Relaxed surfaces of Sc6Ir2O (P21/c)

Miller indices refer to the conventional cell with roughly a = 6.1 Å, b = 6.5 Å, c = 10.4 Å, beta = 125.3°. A slab's termination, or an adsorbate's site, needn't be the most stable one. Unless it was free, the lattice is the bulk crystal's, which may come from another functional.

A (010) slab with Ir2Sc4O beyond the crystal's formula (Ir16O8Sc46), relaxed in r2SCAN:
70
Lattice="8.4333 0 0 0.107 12.2105 0 0 0 27.1539" pbc="T T F"
Sc 0.105 0.657 7.709
Sc 4.17 1.138 7.795
Sc 0.139 6.576 7.815
Sc 6.403 3.139 8.543
O 4.19 3.177 8.543
Sc 6.157 8.962 8.492
Sc 2.236 9.89 8.55
Sc 2.138 3.58 8.611
O 4.159 9.429 8.822
Ir 2.17 0.28 9.207
Ir 6.375 0.692 9.283
Ir 2.144 6.182 9.333
Ir 6.517 6.667 9.441
Sc 4.609 4.94 9.929
Sc 8.041 10.989 10.128
Sc 4.711 11.08 10.053
Sc 8.149 4.885 10.298
Sc 3.952 8.016 10.498
Sc 0.326 1.747 10.692
Sc 3.924 1.912 10.689
Sc 0.432 7.861 10.716
Ir 6.446 9.15 11.232
Ir 6.374 3.082 11.282
Sc 2.2 11.569 11.728
Sc 2.214 5.489 11.824
O 0.133 12.056 12.024
O 0.119 5.98 12.15
Sc 6.355 0.471 12.224
Sc 6.389 6.599 12.234
Ir 2.064 2.832 12.384
Ir 2.254 8.93 12.377
Sc 8.084 10.173 13.132
Sc 4.748 4.058 13.193
Sc 8.031 4.101 13.218
Sc 4.791 10.113 13.165
Sc 0.513 0.995 13.945
Sc 3.783 1.02 13.94
Sc 0.532 7.08 13.993
Sc 3.846 7.138 14.02
Ir 6.377 11.966 14.729
Ir 6.415 5.899 14.803
Sc 2.152 3.517 14.937
Sc 2.217 9.66 14.895
O 4.305 2.907 15.004
O 4.322 9.02 15.121
Sc 6.395 2.403 15.343
Sc 6.395 8.545 15.407
Ir 2.125 0.043 15.894
Ir 2.198 6.091 15.9
Sc 4.628 10.912 16.447
Sc 8.218 11.066 16.437
Sc 4.616 4.813 16.451
Sc 8.138 4.961 16.662
Sc 3.905 1.83 16.87
Sc 3.79 7.947 17.004
Sc 0.473 8.03 17.086
Sc 0.365 1.885 17.232
Ir 2.274 3.613 17.723
Ir 6.328 3.114 17.825
Ir 6.471 9.456 17.931
Ir 2.238 9.863 17.85
O 8.351 6.383 18.322
Sc 2.159 0.088 18.626
O 8.385 0.129 18.638
Sc 6.335 0.519 18.564
Sc 1.92 5.921 18.649
Sc 6.424 6.853 18.578
Sc 4.33 3.53 19.348
Sc 8.472 10.294 19.345
Sc 4.401 9.811 19.429

A (010) slab with Sc2 beyond the crystal's formula (Ir16O8Sc50), relaxed in r2SCAN:
74
Lattice="6.1055 0 0 -0.1478 16.8659 0 0 0 28.7826" pbc="T T F"
Sc 1.768 15.871 7.677
Sc 5.047 0.376 8.392
Sc 4.928 4.106 8.544
Sc 5.429 8.569 8.535
Sc 4.936 12.434 8.475
Ir 5.97 14.914 9.021
Sc 2.311 2.156 9.218
O 2.918 4.155 9.333
Sc 2.966 6.328 9.309
Sc 2.397 10.545 9.376
O 3.091 12.545 9.645
Sc 3.531 14.702 9.942
Ir 5.867 2.204 10.023
Ir 5.939 10.625 10.032
Ir 5.419 6.366 10.05
Sc 1.083 13.117 10.603
Sc 1.101 4.594 10.783
Sc 0.998 16.438 10.81
Sc 1.122 8.041 11
Sc 4.135 3.887 11.424
Sc 4.257 8.749 11.482
Sc 4.239 0.466 11.608
Sc 4.077 12.167 11.594
Ir 2.959 6.36 12.02
Ir 2.801 14.718 12.346
Sc 0.588 2.123 12.536
Sc 0.516 10.577 12.573
O 0.031 0.029 12.771
O 0.019 8.462 12.853
Sc 5.54 6.315 12.973
Sc 5.462 14.769 12.986
Ir 3.212 2.156 13.249
Ir 3.115 10.436 13.295
Sc 2.027 4.723 14.004
Sc 1.895 7.987 13.968
Sc 1.76 16.471 13.96
Sc 1.779 13.043 14.08
Sc 4.949 8.861 14.716
Sc 5.043 0.486 14.773
Sc 5.027 3.77 14.802
Sc 4.801 12.252 14.827
Ir 0.157 6.209 15.511
Ir -0.015 14.807 15.515
Sc 2.508 2.13 15.773
Sc 2.455 10.524 15.84
O 3.142 4.266 15.922
O 2.93 12.663 16.017
Sc 3.656 6.366 16.246
Sc 3.474 14.772 16.199
Ir 5.893 10.554 16.467
Ir 6.037 2.12 16.741
Sc 1.084 7.939 17.219
Sc 1.042 13.112 17.186
Sc 1.258 4.537 17.293
Sc 0.949 16.543 17.33
Sc 4.218 3.811 17.769
Sc 4.169 0.377 17.968
Sc 4.074 12.24 17.976
Sc 4.185 8.899 18.214
Ir 2.387 2.149 18.707
Ir 2.69 14.862 18.741
Ir 2.928 6.406 18.763
Sc 0.506 10.49 18.866
O 0.076 8.327 19.154
Sc 5.498 6.312 19.405
O 5.843 16.809 19.437
Sc 6.048 2.11 19.462
Sc 5.225 14.821 19.575
Ir 2.948 10.709 19.765
Sc 2.434 4.334 20.243
Sc 1.751 16.753 20.219
Sc 1.922 8.223 20.321
Sc 1.87 13.042 20.389
Sc 4.839 11.673 21.116

A (010) slab with Ir4Sc12 beyond the crystal's formula (Ir16O6Sc48), relaxed in r2SCAN:
70
Lattice="6.1055 0 0 -0.1478 16.8659 0 0 0 27.1539" pbc="T T F"
Sc 5.528 0.051 7.749
Sc 5.439 4.16 7.684
Sc 5.422 8.541 7.726
Sc 4.9 12.523 7.798
Sc 2.933 6.352 8.427
Sc 2.899 14.716 8.549
Sc 2.354 2.091 8.617
Sc 2.298 10.541 8.563
O 2.877 12.541 8.592
Ir 5.898 2.157 9.233
Ir 5.817 10.588 9.235
Ir 5.34 6.327 9.261
Ir 5.353 14.762 9.297
Sc 1.037 12.995 10.038
Sc 1.083 4.662 10.148
Sc 1.063 8.001 10.196
Sc 1.056 16.431 10.217
Sc 4.197 3.883 10.61
Sc 4.32 0.325 10.675
Sc 4.205 8.776 10.668
Sc 4.082 12.31 10.67
Ir 2.943 6.324 11.128
Ir 2.903 14.772 11.268
Sc 0.623 2.112 11.764
Sc 0.514 10.539 11.774
O 0.127 0.03 12.059
O 0.014 8.451 12.057
Sc 5.476 14.769 12.226
Sc 5.482 6.343 12.253
Ir 3.267 2.097 12.402
Ir 3.15 10.485 12.401
Sc 2.011 4.726 13.209
Sc 1.93 7.972 13.152
Sc 1.916 13.132 13.211
Sc 1.869 16.417 13.181
Sc 5.1 0.492 13.924
Sc 5.032 3.744 13.987
Sc 5.004 8.935 13.952
Sc 4.95 12.213 13.981
Ir 0.157 6.286 14.731
Ir 0.078 14.727 14.768
Sc 2.477 2.136 14.888
Sc 2.447 10.545 14.93
O 3.118 4.24 15.099
O 3.052 12.675 15.085
Sc 3.618 6.326 15.393
Sc 3.55 14.758 15.368
Ir 5.983 10.557 15.9
Ir 6.042 2.107 16.005
Sc 1.193 4.564 16.478
Sc 1.066 8.091 16.489
Sc 1.153 12.97 16.478
Sc 1.033 16.535 16.528
Sc 4.137 12.215 16.933
Sc 4.175 0.444 16.978
Sc 4.161 3.785 16.954
Sc 4.125 8.783 17.13
Ir 2.331 2.11 17.879
Ir 2.804 6.371 17.925
Ir 2.331 10.546 17.862
Ir 2.727 14.807 17.907
Sc 5.29 14.747 18.511
Sc 5.389 6.325 18.604
O 5.965 8.325 18.576
Sc 5.986 10.505 18.616
Sc 6.025 2.121 18.709
Sc 2.401 4.317 19.421
Sc 1.88 8.306 19.363
Sc 2.365 12.707 19.404
Sc 2.29 16.812 19.454

A (010) slab with Ir4Sc12 beyond the crystal's formula (Ir16O6Sc48), relaxed in r2SCAN:
70
Lattice="8.4333 0 0 0.107 12.2105 0 0 0 27.1539" pbc="T T F"
Sc 0.122 0.638 7.748
Sc 0.121 6.637 7.722
Sc 4.183 6.964 7.702
Sc 4.113 1.03 7.796
Sc 6.296 3.09 8.505
Sc 6.473 9.207 8.463
O 4.128 3.09 8.575
Sc 2.151 3.714 8.57
Sc 2.151 9.81 8.59
Ir 2.172 0.144 9.249
Ir 2.208 6.32 9.217
Ir 6.388 0.678 9.291
Ir 6.348 6.767 9.264
Sc 4.623 4.93 10.078
Sc 4.737 11.118 10.083
Sc 8.016 4.934 10.203
Sc 8.12 11.049 10.206
Sc 3.94 7.992 10.64
Sc 0.374 1.799 10.693
Sc 3.899 1.913 10.653
Sc 0.38 7.903 10.651
Ir 6.374 3.092 11.229
Ir 6.385 9.201 11.151
Sc 2.143 5.487 11.745
Sc 2.221 11.572 11.787
O 0.061 5.996 12.044
O 0.144 12.101 12.07
Sc 6.357 0.541 12.24
Sc 6.379 6.635 12.231
Ir 2.125 2.86 12.409
Ir 2.115 8.921 12.407
Sc 4.738 4.059 13.208
Sc 8.005 4.109 13.171
Sc 4.815 10.177 13.211
Sc 8.065 10.194 13.157
Sc 0.504 1.013 13.947
Sc 0.559 7.116 13.931
Sc 3.772 1.06 13.98
Sc 3.811 7.137 13.988
Ir 6.311 5.888 14.734
Ir 6.414 11.996 14.744
Sc 2.139 3.585 14.923
Sc 2.218 9.693 14.903
O 4.261 2.946 15.11
O 4.325 9.043 15.072
Sc 6.341 2.426 15.394
Sc 6.405 8.527 15.368
Ir 2.131 0.04 15.915
Ir 2.144 6.145 15.999
Sc 4.581 4.848 16.492
Sc 8.125 4.94 16.507
Sc 4.661 10.957 16.459
Sc 8.203 11.068 16.496
Sc 3.777 1.882 16.948
Sc 3.873 7.993 16.939
Sc 0.38 1.879 17.077
Sc 0.492 8.059 17.062
Ir 6.402 3.257 17.928
Ir 2.109 3.713 17.886
Ir 6.466 9.309 17.902
Ir 2.249 9.833 17.855
Sc 2.054 0.035 18.644
O 8.322 0.037 18.574
Sc 6.343 0.652 18.578
Sc 6.339 6.763 18.56
Sc 2.233 6.152 18.683
Sc 4.318 3.586 19.424
Sc 8.371 3.915 19.444
Sc 4.414 9.79 19.402
Sc 8.413 10.185 19.353

A (010) slab with Sc6 beyond the crystal's formula (Ir12O6Sc42), relaxed in r2SCAN:
60
Lattice="6.1055 0 0 -0.1478 16.8659 0 0 0 27.4613" pbc="T T F"
Sc 4.19 14.83 7.585
Sc 0.918 13.278 8.441
Sc 0.964 16.485 8.552
Sc 4.242 0.537 9.343
Sc 4.003 12.125 9.252
Sc 3.607 4.14 9.554
Sc 4.211 8.42 9.553
Ir 2.736 14.74 9.642
Sc 0.676 10.389 10.215
Sc 0.611 2.277 10.327
O 0.113 8.401 10.34
O 0.015 0.16 10.428
Sc 0.064 6.234 10.373
Sc 5.321 14.836 10.584
Ir 3.278 10.379 10.939
Ir 3.164 2.083 11.074
Ir 3.707 6.247 11.13
Sc 1.826 13.141 11.649
Sc 1.749 16.461 11.563
Sc 1.915 8.007 11.816
Sc 1.88 4.594 12.09
Sc 4.915 12.172 12.423
Sc 5.062 0.517 12.494
Sc 4.996 8.795 12.455
Sc 4.847 3.867 12.567
Ir 0.031 6.298 13.091
Ir 0.039 14.75 13.088
Sc 2.398 10.57 13.438
O 3.028 12.716 13.512
Sc 2.446 2.04 13.616
Sc 3.512 14.826 13.845
O 2.93 4.15 13.949
Sc 3.56 6.295 14.023
Ir 5.919 2.115 14.374
Ir 5.926 10.568 14.371
Sc 1.111 12.999 14.894
Sc 1.042 4.694 15.038
Sc 0.962 8.07 15.006
Sc 0.895 16.349 14.967
Sc 4.078 12.272 15.371
Sc 4.043 8.859 15.645
Sc 4.132 3.724 15.812
Sc 4.209 0.405 15.899
Ir 2.25 10.619 16.331
Ir 2.793 14.783 16.387
Ir 2.68 6.487 16.523
Sc 0.636 2.03 16.878
O 5.942 16.706 17.034
O 5.845 8.465 17.121
Sc 5.894 10.632 17.088
Sc 5.347 14.589 17.134
Sc 5.281 6.477 17.247
Ir 3.222 2.126 17.82
Sc 1.747 8.446 17.909
Sc 2.351 12.726 17.908
Sc 1.716 16.329 18.119
Sc 1.955 4.741 18.209
Sc 4.994 0.381 18.909
Sc 5.039 3.588 19.02
Sc 1.768 2.036 19.876

A (010) slab with Sc2O beyond the crystal's formula (Ir6O4Sc20), relaxed in r2SCAN:
30
Lattice="6.1055 0 0 -0.0739 8.4329 0 0 0 25.0754" pbc="T T F"
Sc 2.47 2.252 7.558
O 2.852 4.195 7.854
Sc 3.833 6.073 7.972
Ir 5.974 2.127 8.286
Sc 1.103 4.678 8.902
Sc 0.994 8.056 8.96
Sc 4.234 0.451 9.723
Sc 4.17 3.682 9.688
Ir 2.803 6.418 10.22
Sc 0.594 2.124 10.679
O 0.003 0.013 10.928
Sc 5.435 6.323 11.078
Ir 3.172 2.058 11.482
Sc 1.812 8 12.059
Sc 1.915 4.69 12.155
Sc 5.005 0.473 12.92
Sc 4.902 3.783 13.016
Ir 0.082 6.275 13.594
Sc 2.419 2.107 13.998
O 3.019 4.23 14.147
Sc 3.61 6.341 14.396
Ir 5.893 2.201 14.855
Sc 1.144 4.667 15.353
Sc 1.081 7.898 15.387
Sc 4.083 3.84 16.115
Sc 4.192 0.462 16.174
Ir 2.884 6.343 16.789
Sc 0.817 1.856 17.103
O 5.868 8.412 17.221
Sc 5.485 6.469 17.517

A (010) slab with Sc6O2 beyond the crystal's formula (Ir6O5Sc24), relaxed in r2SCAN:
35
Lattice="6.1055 0 0 -0.0739 8.4329 0 0 0 27.8924" pbc="T T F"
O 3.122 4.342 7.798
Sc 4.045 6.096 7.882
Sc 1.386 4.518 8.824
Sc 1.027 8.209 8.992
Sc 4.235 3.58 9.345
Sc 4.215 0.342 9.663
Ir 2.731 6.506 10.112
Sc 5.482 6.217 10.687
O 6.011 0.019 10.82
Sc 0.343 2.14 11.063
Ir 2.981 2.117 11.053
Sc 1.921 4.685 11.929
Sc 1.716 7.986 11.974
Sc 4.929 0.132 12.761
Sc 4.919 4.048 12.862
Sc 2.656 2.119 13.573
Ir 6.045 6.344 13.78
O 3.016 4.216 13.946
Ir -0.014 2.089 14.113
Sc 3.376 6.314 14.319
Sc 1.113 4.385 15.03
Sc 1.103 8.301 15.131
Sc 4.315 0.447 15.919
Sc 4.111 3.748 15.964
Ir 3.051 6.316 16.839
Sc 5.688 6.293 16.829
O 0.02 8.414 17.072
Sc 0.55 2.216 17.206
Ir 3.301 1.927 17.78
Sc 1.817 8.091 18.229
Sc 1.796 4.853 18.547
Sc 5.004 0.223 18.901
Sc 4.646 3.915 19.069
Sc 1.987 2.337 20.01
O 2.91 4.091 20.095
